Relaxed surfaces of Cu2MgSiTe3S (Cm)

Miller indices refer to the conventional cell with roughly a = 8.5 Å, b = 8.5 Å, c = 7.0 Å, beta = 125.7°. A slab's termination, or an adsorbate's site, needn't be the most stable one. Unless it was free, the lattice is the bulk crystal's, which may come from another functional.

A (001) slab (6 Cu, 3 Mg, 3 S, 3 Si and 9 Te atoms), relaxed in r2SCAN+rVV10 with the first 14 atoms held:
24
Lattice="5.9312 0 0 -0.0027 5.9312 0 0 0 31.2692" pbc="T T F"
S 3.152 3.153 11.534
Te 5.818 5.82 11.655
Cu 4.38 1.714 12.81
Cu 1.712 4.381 12.81
Te 2.961 0.155 14.27
Te 0.153 2.961 14.27
Si 1.478 1.479 15.823
Mg 4.681 4.683 15.942
S 0.27 0.27 17.184
Te 2.935 2.937 17.305
Cu 4.761 1.497 18.459
Cu 1.495 4.762 18.459
Te 3.202 0.077 19.92
Te 0.076 3.202 19.92
Cu 1.337 4.484 8.484
Te 3.212 0.032 8.572
Te 5.559 2.821 8.565
Mg 1.607 1.658 10.221
Si 4.363 4.367 10.172
Si 4.488 4.489 21.483
Mg 1.689 1.687 21.627
S 3.366 3.168 22.78
Cu 1.75 4.546 23.006
Te 5.762 0.069 23.136

A (010) slab (6 Cu, 3 Mg, 3 S, 3 Si and 9 Te atoms), relaxed in r2SCAN+rVV10:
24
Lattice="6.9671 0 0 -2.0599 6.8004 0 0 0 26.6791" pbc="T T F"
Te 2.514 0.809 6.977
Cu 0.407 0.412 8.087
Te 1.81 4.251 8.917
Si 1.473 6.756 9.041
S 5.619 0.686 9.272
Mg -0.352 2.838 9.816
Cu 4.839 6.799 11.024
Te 2.339 0.814 11.121
Cu 2.249 3.405 11.318
Te 4.759 4.233 11.328
Te 6.068 0.902 13.34
Si -0.898 3.459 13.34
S 1.247 3.969 13.34
Mg 1.475 6.442 13.34
Cu 2.249 3.405 15.361
Te 4.759 4.233 15.351
Te 2.339 0.814 15.558
Cu 4.839 6.799 15.655
Mg -0.352 2.838 16.863
S 5.619 0.686 17.407
Si 1.473 6.756 17.638
Te 1.81 4.251 17.763
Cu 0.407 0.412 18.592
Te 2.514 0.809 19.702

A (001) slab (6 Cu, 3 Mg, 3 S, 3 Si and 9 Te atoms), relaxed in r2SCAN+rVV10 with the first 12 atoms held:
24
Lattice="5.9312 0 0 -0.0027 5.9312 0 0 0 29.8091" pbc="T T F"
Cu 4.597 1.333 11.35
Cu 1.331 4.597 11.35
Te 5.843 3.038 12.81
Te 3.035 5.844 12.81
Si 4.36 4.362 14.363
Mg 1.634 1.635 14.482
S 3.152 3.153 15.724
Te 5.818 5.82 15.845
Cu 4.38 1.714 16.999
Cu 1.712 4.381 16.999
Te 2.961 0.155 18.459
Te 0.153 2.961 18.459
Te 5.868 2.693 7.153
Te 2.69 5.87 7.153
Si 1.312 1.312 8.691
Mg 4.508 4.51 8.748
S 0.096 0.096 10.095
Te 2.76 2.761 10.238
Si 1.327 1.328 20.189
Mg 4.487 4.489 20.155
Cu 4.635 1.55 20.255
Cu 1.548 4.635 20.255
S 0.034 0.034 21.459
Te 2.848 2.849 21.711

A (110) slab (12 Cu, 6 Mg, 6 S, 6 Si and 18 Te atoms), relaxed in r2SCAN+rVV10 with the first 22 atoms held:
48
Lattice="6.9671 0 0 -2.0599 10.7999 0 0 0 30.1689" pbc="T T F"
Te 6.194 3.822 11.507
Te 1.68 9.222 11.507
Mg 3.644 3.064 12.443
Mg -0.869 8.464 12.443
Te 6.933 0.113 12.932
Te 2.42 5.513 12.932
Cu 0.003 5.052 13.657
Cu 2.457 10.451 13.657
S 3.395 1.51 14.36
S -1.119 6.91 14.36
Si 1.291 1.139 14.818
Si 3.745 6.539 14.818
Te -0.034 3.196 15.432
Te 2.42 8.596 15.432
Cu 4.517 2.582 16.033
Cu 0.003 7.982 16.033
Te 3.74 4.94 16.79
Te -0.773 10.34 16.79
Mg 1.19 4.182 17.726
Mg 3.644 9.582 17.726
Te 4.48 1.23 18.215
Te -0.034 6.63 18.215
Te 0.533 9.829 7.442
Te 4.985 4.765 7.46
Cu -1.554 9.592 8.809
Cu 2.845 4.304 8.856
S 5.83 0.324 9.032
Mg 5.095 2.597 8.987
S 1.334 5.939 8.986
Si 1.646 10.642 9.418
Si -0.679 5.551 9.487
Te 2.455 2.077 10.107
Te 4.87 7.531 10.179
Cu -0.031 1.431 10.731
Cu 2.441 6.851 10.717
Cu 2.079 0.504 18.979
Cu 4.548 6.005 19.033
S 3.404 7.952 19.544
S 1.066 2.536 19.578
Si 5.91 2.273 20.123
Si 1.327 7.57 20.169
Cu 2.172 4.078 20.759
Cu 4.433 9.465 20.764
Te 4.656 4.314 20.985
Te -0.014 9.645 20.961
Mg 3.245 1.486 21.096
Te 5.773 0.709 22.072
Te 1.286 6.042 22.077

A (11-2) slab (8 Cu, 4 Mg, 4 S, 4 Si and 12 Te atoms), relaxed in r2SCAN+rVV10 with the first 12 atoms held:
32
Lattice="5.9312 0 0 -2.8875 10.6086 0 0 0 26.6272" pbc="T T F"
Mg 1.632 8.074 10.987
Te 3.035 5.726 11.485
Te 2.771 1.734 12.062
Cu 1.331 3.893 12.057
Si -1.574 10.319 12.54
Te -0.091 8.371 13.15
Cu -1.337 6.15 13.477
S 0.103 4.432 13.903
Mg 4.516 2.486 14.146
Te -0.011 0.137 14.644
Te 2.768 6.754 15.221
Cu 1.328 8.913 15.216
S 3.222 4.762 7.736
Te 3.441 0.397 7.798
Cu 1.661 6.154 8.235
Mg 2.345 2.664 8.747
Te -0.284 7.472 8.838
Cu -1.121 10.079 9.33
Si 4.446 5.291 9.413
Te -0.128 3.252 10.042
Cu 4.338 1.046 10.104
S 3.125 10.072 10.76
Si 1.286 4.763 15.722
Te 2.698 2.717 16.204
Cu 1.459 0.541 16.71
S -0.065 9.355 16.992
Mg -1.494 7.281 17.437
Cu 4.706 3.071 17.561
Te 0.143 5.11 17.92
Si 1.72 9.519 18.132
Te -0.234 1.045 18.594
Te 2.621 7.749 19.486
